Relaxed surfaces of Cs2SiTe3 (C2/m)

Miller indices refer to the conventional cell with roughly a = 14.8 Å, b = 7.8 Å, c = 10.8 Å, beta = 122.4°. A slab's termination, or an adsorbate's site, needn't be the most stable one. Unless it was free, the lattice is the bulk crystal's, which may come from another functional.

A (11-1) slab (8 Cs, 4 Si and 12 Te atoms), relaxed in PBEsol:
24
Lattice="8.4012 0 0 0.4862 9.9285 0 0 0 27.2872" pbc="T T F"
Cs 2.145 6.461 8.425
Te 4.719 3.86 8.63
Te 5.957 7.804 8.846
Cs 7.305 1.333 9.297
Si 5.931 5.49 9.992
Te 2.511 9.555 10.323
Te 8.144 4.721 10.789
Si 4.73 8.688 10.94
Cs 2.83 2.849 11.906
Te 4.523 6.337 12.003
Te 5.563 0.241 12.406
Cs 0.423 7.713 13.021
Cs 6.67 3.628 14.266
Te 1.044 1.171 14.882
Te 2.571 5.004 15.284
Cs 4.263 8.492 15.381
Si 2.363 2.654 16.348
Te 7.35 6.62 16.498
Te 4.583 1.787 16.965
Si 1.162 5.851 17.295
Cs 7.703 0.08 17.99
Te 1.136 3.537 18.442
Te 2.375 7.481 18.657
Cs 4.949 4.881 18.862

A (110) slab (8 Cs, 4 Si and 12 Te atoms), relaxed in PBEsol with the first 12 atoms held:
24
Lattice="8.4012 0 0 -3.0744 9.453 0 0 0 28.3562" pbc="T T F"
Te 4.604 5.869 11.598
Si -2.517 7.968 11.651
Cs 3.534 2.06 12.182
Te 7.528 0.492 12.506
Te -0.363 7.895 12.841
Cs -0.99 4.299 13.599
Cs 2.757 7.16 14.757
Te 2.129 3.564 15.515
Te 5.714 1.514 15.851
Cs -1.768 9.4 16.175
Si 4.284 3.492 16.706
Te 5.564 5.591 16.759
Cs 6.252 5.08 8.418
Te 5.687 1.561 8.94
Te -2.174 8.94 9.303
Cs 1.814 7.542 9.84
Si 7.84 1.489 10.107
Te 0.734 3.586 10.179
Si 5.402 0.517 18.249
Te 1.032 7.873 18.177
Cs -0.047 3.917 18.517
Te 3.94 2.519 19.053
Te 7.555 0.445 19.416
Cs 3.915 6.38 19.938

A (001) slab (8 Cs, 4 Si and 12 Te atoms), relaxed in PBEsol:
24
Lattice="7.7347 0 0 -3.8674 7.4581 0 0 0 32.6866" pbc="T T F"
Te 0 5.206 8.076
Cs 3.867 4.8 8.438
Te 3.867 1.501 9.872
Si 0 6.518 10.139
Cs 0 2.189 10.375
Te -1.897 5.782 11.752
Te 1.897 5.782 11.752
Si 0 5.261 13.43
Cs 3.867 2.572 13.492
Te 0 2.87 14.017
Cs 3.867 6.801 15.059
Te 0 6.79 15.355
Te 3.867 3.753 17.331
Cs 0 3.742 17.627
Te 0 0.215 18.67
Cs 3.867 0.513 19.195
Si 3.867 5.282 19.256
Te -1.97 4.761 20.935
Te 1.97 4.761 20.935
Cs 0 0.896 22.312
Si 3.867 4.025 22.548
Te 3.867 1.584 22.814
Cs 0 5.743 24.249
Te 3.867 5.337 24.611

A (100) slab (8 Cs, 4 Si and 12 Te atoms), relaxed in PBEsol with the first 8 atoms held:
24
Lattice="7.7347 0 0 0 10.8505 0 0 0 28.8079" pbc="T T F"
Si 3.867 5.706 12.973
Te 3.867 3.249 13.074
Cs 0 3.467 13.309
Te 1.97 6.726 14.404
Te 5.765 6.726 14.404
Cs 0 9.986 15.499
Te 3.867 10.204 15.734
Si 3.867 7.746 15.834
Te 5.711 10.636 8.577
Cs 3.668 3.121 9.289
Te 7.538 3.448 9.484
Si 7.184 1.105 9.918
Cs 7.587 7.461 10.307
Te 3.794 6.631 10.69
Te 0.499 0.038 11.835
Cs 4.236 10.075 12.082
Cs 3.498 3.377 16.726
Te 7.236 2.563 16.973
Te 3.941 6.821 18.118
Cs 0.148 5.991 18.501
Si 0.551 1.496 18.89
Te 0.197 10.005 19.324
Cs 4.066 10.331 19.519
Te 2.024 2.816 20.231

A (100) slab (12 Cs, 6 Si and 18 Te atoms), relaxed in PBEsol with the first 4 atoms held:
36
Lattice="7.7347 0 0 0 10.8505 0 0 0 35.0219" pbc="T T F"
Cs 3.867 3.197 16.839
Te 0 2.576 16.934
Te 3.867 6.752 18.087
Cs 0 6.131 18.182
Te 5.339 10.706 8.607
Cs 3.297 3.132 9.313
Te 7.176 3.524 9.482
Si 6.836 1.182 9.918
Cs 7.171 7.54 10.256
Te 3.365 6.666 10.646
Te 0.201 0.109 11.799
Cs 3.928 10.085 12.136
Si 3.597 5.751 12.917
Te 3.683 3.295 13.088
Cs 7.58 3.583 13.307
Te 5.565 6.851 14.203
Te 1.811 6.791 14.494
Cs 7.635 10.02 15.465
Si 3.773 7.774 15.843
Te 3.766 10.236 15.827
Si 0.095 1.554 19.179
Te 0.102 9.943 19.195
Cs 3.967 10.159 19.557
Te 2.057 2.537 20.528
Te 6.037 2.477 20.819
Cs 4.022 5.745 21.715
Te 0.185 6.033 21.933
Si 0.27 3.577 22.105
Cs 7.674 10.094 22.885
Te 3.666 9.219 23.223
Te 0.502 2.662 24.376
Cs 4.431 1.788 24.766
Si 4.766 8.146 25.104
Te 4.426 5.804 25.54
Cs 0.57 6.196 25.709
Te 6.263 9.473 26.415

A (20-1) slab (8 Cs, 4 Si and 12 Te atoms), relaxed in PBEsol:
24
Lattice="7.7347 0 0 -3.8674 9.1572 0 0 0 30.1014" pbc="T T F"
Te 0 5.593 8.605
Cs 3.867 5.86 8.739
Cs 0 2.003 9.831
Te 3.867 2.195 9.945
Si 0 6.254 10.969
Te -1.899 7.943 11.505
Te 1.899 7.943 11.505
Si 3.867 0.527 11.741
Te 0 4.446 12.648
Cs 3.867 4.771 12.826
Te 3.867 1.332 14.072
Cs 0 0.979 14.68
Cs 0 6.991 15.422
Te 3.867 6.638 16.03
Cs 3.867 3.199 17.275
Te 0 3.524 17.453
Si 3.867 7.443 18.36
Te 1.899 0.027 18.597
Te 5.835 0.027 18.597
Si 0 1.716 19.133
Te 3.867 5.775 20.157
Cs 0 5.967 20.27
Cs 3.867 2.11 21.362
Te 0 2.377 21.497

A (22-1) slab (16 Cs, 8 Si and 24 Te atoms), relaxed in PBEsol with the first 18 atoms held:
48
Lattice="8.4012 0 0 -2.5882 18.1306 0 0 0 30.5424" pbc="T T F"
Cs 2.757 5.275 12.905
Te 1.529 14.027 12.916
Si 4.284 1.15 13.393
Si 2.81 15.964 13.726
Te 5.564 3.087 14.202
Cs 4.337 11.839 14.214
Te 4.964 15.465 14.809
Cs 6.633 6.849 15.038
Te 1.379 17.498 15.239
Te 2.64 8.428 15.303
Cs -0.026 0.945 15.505
Te -0.946 10.46 15.733
Te 1.043 4.708 16.34
Cs -0.318 14.086 16.329
Si 1.209 9.961 16.816
Si 2.323 6.645 17.15
Cs 3.85 2.519 17.638
Te 2.49 11.898 17.626
Cs 1.916 7.553 8.504
Te 6.442 9.126 8.576
Te 2.725 11.068 8.84
Te 4.71 5.346 9.478
Cs 3.109 14.517 9.608
Si 4.866 10.631 9.959
Si 5.975 7.282 10.291
Te 6.024 12.639 10.836
Cs 7.247 3.075 10.888
Te -0.325 6.647 11.461
Te 4.531 8.814 11.799
Cs 0.335 10.33 11.881
Cs -1.265 16.186 11.887
Te 3.103 17.719 11.85
Te 2.132 1.662 12.31
Te 4.475 6.132 18.232
Te 0.916 8.206 18.692
Cs 5.283 9.739 18.655
Cs 3.684 15.596 18.662
Te -0.512 17.111 18.744
Te 6.932 1.147 19.081
Cs -0.64 4.72 19.654
Te 6.396 13.287 19.706
Si 0.632 0.512 20.251
Si -0.847 15.294 20.583
Cs 0.909 11.409 20.934
Te 1.897 2.449 21.065
Te 1.294 14.857 21.702
Cs 4.691 0.242 22.039
Te 5.978 16.799 21.966

A (13-2) slab (20 Cs, 10 Si and 30 Te atoms), relaxed in PBEsol with the first 24 atoms held:
60
Lattice="9.9403 0 0 1.7766 22.6366 0 0 0 29.6063" pbc="T T F"
Cs 3.162 22.309 12.825
Te 1.498 18.967 12.854
Te 7.669 1.175 13.097
Si 10.703 16.625 13.06
Te 3.746 2.613 13.188
Cs 6.065 5.56 13.532
Cs 9.984 12.127 13.757
Te 2.363 15.074 14.1
Si 5.346 1.062 14.228
Te 8.38 16.512 14.191
Te 6.388 21.357 14.435
Cs 4.724 18.015 14.463
Cs 0.975 7.737 15.143
Te 9.251 4.395 15.172
Si 8.516 2.054 15.378
Te 7.258 9.24 15.415
Te 3.336 10.678 15.506
Cs 5.655 13.625 15.849
Cs 9.573 20.191 16.074
Te 0.175 0.502 16.418
Te 6.193 1.94 16.509
Si 4.936 9.126 16.546
Cs 2.536 3.443 16.781
Te 4.2 6.785 16.752
Cs 4.011 6.574 8.334
Te 10.318 7.884 8.472
Te 6.418 9.25 8.572
Cs 8.813 11.917 9.156
Si 7.979 7.642 9.569
Te 7.16 5.338 9.764
Cs 3.488 14.361 10.633
Te 2.054 10.977 10.672
Te 9.813 15.886 10.745
Si 1.243 8.652 10.759
Te 5.861 17.141 10.876
Cs 8.241 19.832 11.433
Cs 10.238 4.428 11.524
Te 2.83 7.07 11.821
Te 8.87 8.469 11.889
Si 7.518 15.651 11.889
Te 6.79 13.299 12.093
Cs 5.236 9.936 12.178
Cs 10.402 15.816 17.429
Te 8.849 12.453 17.514
Si 8.121 10.101 17.718
Te 6.769 17.282 17.717
Te 2.868 18.682 17.786
Cs 5.4 21.324 18.082
Cs 7.398 5.92 18.173
Te 9.778 8.611 18.73
Si 4.456 17.1 18.847
Te 5.826 9.865 18.862
Te 3.644 14.775 18.934
Cs 2.21 11.391 18.973
Te 8.479 20.414 19.842
Si 7.66 18.109 20.037
Cs 6.825 13.835 20.451
Te 9.221 16.501 21.034
Te 5.321 17.868 21.134
Cs 1.688 19.178 21.272

A (33-2) slab (20 Cs, 10 Si and 30 Te atoms), relaxed in PBEsol with the first 28 atoms held:
60
Lattice="8.4012 0 0 -2.102 27.6627 0 0 0 29.577" pbc="T T F"
Cs 4.823 20.491 12.478
Si 3.296 24.645 12.505
Si 4.284 0.314 12.584
Cs 2.757 4.468 12.611
Cs 7.12 15.438 12.678
Te 3.126 16.971 13.137
Te 5.45 24.016 13.518
Te 5.564 2.136 13.628
Te 1.529 13.151 13.705
Te -0.459 18.934 13.815
Te 1.865 25.979 14.196
Cs 4.337 10.819 14.722
Si 2.81 14.973 14.749
Cs 6.273 27.513 14.655
Si 1.695 18.305 14.828
Cs 6.633 5.766 14.922
Cs 0.168 22.459 14.855
Te 2.64 7.299 15.381
Te 4.964 14.344 15.762
Te 1.043 3.48 15.949
Te 2.976 20.127 15.872
Te 7.456 9.263 16.059
Te 1.379 16.308 16.44
Cs 5.787 17.841 16.899
Cs 3.85 1.148 16.966
Si 2.323 5.302 16.993
Si 1.209 8.634 17.072
Cs -0.318 12.788 17.099
Cs 1.879 7.247 8.495
Te 6.452 8.827 8.775
Te 4.696 4.975 9.199
Te 2.715 10.694 9.294
Si 5.978 6.779 10.247
Cs 7.209 2.488 10.32
Si 4.872 10.138 10.331
Cs 3.091 14.01 10.469
Cs -0.537 25.196 10.777
Te 3.476 26.589 10.831
Te -0.329 5.981 11.321
Te 6.028 12.041 11.432
Te 2.092 22.748 11.512
Te 2.112 1.009 11.629
Te 4.562 8.129 11.949
Cs 0.305 9.567 12.225
Cs 4.2 23.711 17.352
Te -0.057 25.149 17.628
Te 4.495 4.606 17.948
Te 2.413 10.53 18.065
Te -1.523 21.237 18.145
Te 4.834 27.297 18.256
Te 1.029 6.689 18.746
Cs 5.042 8.083 18.8
Cs 1.414 19.268 19.108
Si -0.367 23.141 19.246
Cs 7.799 3.128 19.257
Si -1.473 26.5 19.33
Te 1.79 22.584 20.283
Te 1.911 0.641 20.378
Te 6.454 24.451 20.802
Cs 2.626 26.031 21.082

A (33-1) slab (20 Cs, 10 Si and 30 Te atoms), relaxed in PBEsol with the first 24 atoms held:
60
Lattice="8.4012 0 0 2.7386 27.1584 0 0 0 29.0162" pbc="T T F"
Te 2.976 21.993 12.407
Si 2.81 16.721 12.597
Te 5.714 0.271 12.826
Cs 4.045 25.83 12.761
Te 2.129 2.341 12.996
Cs 2.757 6.014 13.13
Cs 4.337 12.69 13.601
Te 4.964 16.363 13.734
Te 9.78 18.433 13.905
Cs 5.787 20.032 13.969
Si 4.284 1.983 14.134
Te 6.856 23.87 14.323
Te 5.564 4.007 14.693
Si 8.136 25.894 14.882
Cs 6.633 7.844 15.047
Te 2.64 9.443 15.112
Te 7.456 11.514 15.282
Cs 8.083 15.186 15.415
Cs 9.663 21.863 15.886
Te 10.291 25.535 16.02
Te 3.967 0.447 16.19
Cs 8.375 2.046 16.255
Si 1.209 11.155 16.419
Te 1.043 5.884 16.609
Te 6.4 9.25 8.323
Te 2.715 11.279 8.349
Cs 1.955 7.756 8.506
Cs 3.112 14.8 8.762
Si 4.85 10.945 9.512
Te 4.704 5.612 9.729
Te 6.034 13.022 10.149
Si 5.951 7.661 10.273
Te 3.142 18.242 10.551
Cs 7.144 16.71 10.742
Te 7.926 20.322 10.707
Cs 8.51 23.807 11.017
Cs 7.279 3.623 11.378
Te 8.059 7.206 11.52
Cs 8.764 10.92 11.51
Te 4.484 9.357 11.555
Si 10.08 19.962 11.826
Te 1.512 14.681 12.099
Te 2.507 13.195 16.917
Si 2.34 7.914 17.191
Cs 3.656 16.956 17.506
Te 7.936 18.52 17.461
Te 4.361 20.671 17.496
Cs 5.141 24.254 17.638
Cs 3.91 4.07 18
Te 4.494 7.555 18.309
Cs 5.276 11.167 18.275
Te 9.278 9.635 18.465
Si 6.469 20.216 18.743
Te 6.386 14.855 18.868
Te 7.716 22.264 19.287
Si 7.57 16.931 19.504
Cs 9.308 13.077 20.255
Cs 2.063 20.121 20.51
Te 9.705 16.598 20.667
Te 6.02 18.627 20.694

A (131) slab (20 Cs, 10 Si and 30 Te atoms), relaxed in PBEsol with the first 28 atoms held:
60
Lattice="9.9403 0 0 4.7858 22.1961 0 0 0 30.7723" pbc="T T F"
Cs 10.742 16.434 12.917
Cs 11.673 11.831 12.976
Cs 3.464 3.432 13.069
Cs 9.181 21.025 13.128
Te 4.458 15.092 13.647
Si 10.954 7.341 13.724
Te 7.517 17.842 14.147
Te 9.354 9.14 14.225
Te 8.381 13.755 14.183
Te 10.219 5.053 14.261
Si 6.781 15.554 14.685
Te 3.337 7.803 14.762
Cs 8.555 1.87 15.281
Cs 4.331 19.463 15.34
Cs 6.062 11.064 15.433
Cs 6.993 6.461 15.491
Te 2.271 0.527 16.01
Si 3.612 14.972 16.087
Te 5.329 3.278 16.511
Te 10.98 21.387 16.547
Te 2.877 12.684 16.625
Te 11.952 16.771 16.589
Si 4.594 0.99 17.049
Te 5.935 15.435 17.126
Cs 11.153 9.501 17.645
Cs 2.144 4.898 17.703
Cs 8.661 18.695 17.796
Cs 9.591 14.092 17.855
Cs 5.562 0.974 8.422
Te 14.004 21.755 8.963
Te 2.345 2.481 9.43
Te 8.012 20.62 9.465
Si 1.599 0.204 9.937
Cs 9.234 4.03 10.804
Cs 8.051 8.829 10.795
Cs 5.572 18.344 10.851
Te 1.814 7.451 11.291
Si 13.136 21.789 11.37
Te 5.765 6.15 11.799
Te 4.872 10.255 11.789
Te 6.792 1.45 11.884
Te 12.305 19.553 12.011
Si 4.164 7.958 12.292
Te 0.724 0.056 12.403
Te 4.884 8.274 18.369
Si 1.444 0.372 18.48
Te 8.029 10.973 18.762
Te 8.756 6.881 18.888
Te 9.783 2.18 18.973
Te 5.521 20.271 18.984
Si 7.198 8.737 19.403
Te 3.793 0.88 19.482
Cs 4.822 12.183 19.921
Cs 6.314 4.301 19.968
Cs 12.283 21.697 19.978
Si 4.009 8.127 20.835
Te 3.263 5.849 21.342
Te 2.382 9.907 21.307
Te 6.33 8.772 21.809
Cs 9.986 7.357 22.35

A (021) slab (12 Cs, 6 Si and 18 Te atoms), relaxed in PBEsol with the first 18 atoms held:
36
Lattice="9.9403 0 0 2.1874 14.755 0 0 0 27.9901" pbc="T T F"
Cs 3.573 13.65 11.746
Te 2.774 6.305 11.868
Te 8.791 7.71 12.184
Te 7.669 0.337 12.25
Te 3.746 1.742 12.566
Cs 5.135 9.152 12.689
Te 6.799 12.457 13.185
Si 5.346 0.047 13.35
Cs 6.065 4.599 13.368
Si 8.516 0.846 14.641
Cs 9.984 11.048 14.622
Te 9.251 3.19 14.805
Cs 0.975 6.496 15.301
Te 2.363 13.905 15.424
Te 6.193 0.556 15.74
Te 7.258 7.937 15.806
Te 3.336 9.343 16.122
Cs 2.536 1.997 16.244
Cs 3.95 6.309 8.356
Te 10.245 7.668 8.712
Te 6.32 8.947 9.023
Te 7.123 4.913 9.595
Si 7.912 7.228 9.764
Cs 8.744 11.438 10.013
Si 11.115 8.038 11.093
Cs 10.192 3.716 11.206
Te 1.978 10.36 11.366
Te 4.131 5.288 16.624
Cs 5.857 11.932 16.784
Si 4.934 7.609 16.897
Cs 7.306 4.209 17.977
Si 8.138 8.419 18.226
Te 8.927 10.734 18.395
Te 9.73 6.7 18.967
Te 5.805 7.979 19.278
Cs 2.159 9.339 19.634

A (21-1) slab (24 Cs, 12 Si and 36 Te atoms), relaxed in PBEsol:
72
Lattice="13.3252 0 0 -2.3711 14.6774 0 0 0 34.3821" pbc="T T F"
Te 11.459 5.54 8.205
Cs 5.452 8.33 8.817
Si 9.782 5.144 9.848
Te 3.061 5.833 9.999
Cs 11.825 8.715 10.176
Te 2.213 9.87 10.518
Te 8.481 7 10.748
Te 9.459 2.97 10.83
Cs 0.175 3.671 10.893
Te 6.087 11.247 10.897
Si 2.327 7.513 11.623
Cs 0.443 13.489 11.981
Si 4.094 10.577 12.141
Cs 6 4.497 12.169
Te 12.55 0.452 12.834
Cs 6.328 14.438 12.794
Te 0.317 6.91 12.929
Te 11.226 11.075 13.064
Te 4.241 8.221 13.227
Te 2.877 2.268 13.447
Cs 8.03 9.36 13.591
Te 3.417 12.188 13.889
Cs 10.305 4.983 13.987
Si 10.306 12.997 14.286
Si 0.817 1.51 14.572
Te 7.643 2.594 15.131
Cs 0.762 9.824 15.226
Te 8.204 12.602 15.512
Cs 2.764 5.39 15.58
Te -1.157 13.957 15.813
Te 6.648 6.523 15.892
Te -0.277 3.184 16.021
Cs 4.931 0.257 16.2
Te 10.543 7.921 16.213
Cs 5.164 10.255 16.838
Si 6.864 4.138 16.889
Cs 10.279 1.072 17.545
Si 8.579 7.189 17.493
Te 4.901 3.405 18.169
Cs 10.513 11.07 18.182
Te 2.396 8.143 18.361
Te 8.796 4.803 18.49
Te 0.904 12.047 18.57
Cs -0.646 5.936 18.802
Te 4.869 13.402 18.87
Cs 1.357 1.503 19.156
Te 7.801 8.732 19.251
Si 1.302 9.816 19.81
Si 2.766 13.007 20.096
Cs 5.139 6.344 20.395
Te 9.655 13.816 20.493
Cs 7.414 1.966 20.791
Te -0.758 9.059 20.935
Te 11.202 3.106 21.155
Te 4.218 0.252 21.318
Te 1.802 4.416 21.453
Te 2.894 10.875 21.549
Cs 6.744 11.566 21.588
Si 11.35 0.75 22.242
Cs 9.444 6.829 22.213
Cs -0.695 12.515 22.401
Si -0.208 3.814 22.759
Te 9.357 0.08 23.485
Cs 1.944 7.655 23.489
Te 6.963 4.327 23.634
Te 5.984 8.356 23.552
Te -0.095 1.456 23.864
Cs 3.619 2.611 24.206
Te 12.382 5.493 24.383
Si 5.662 6.183 24.534
Cs 9.991 2.997 25.565
Te 3.984 5.787 26.177
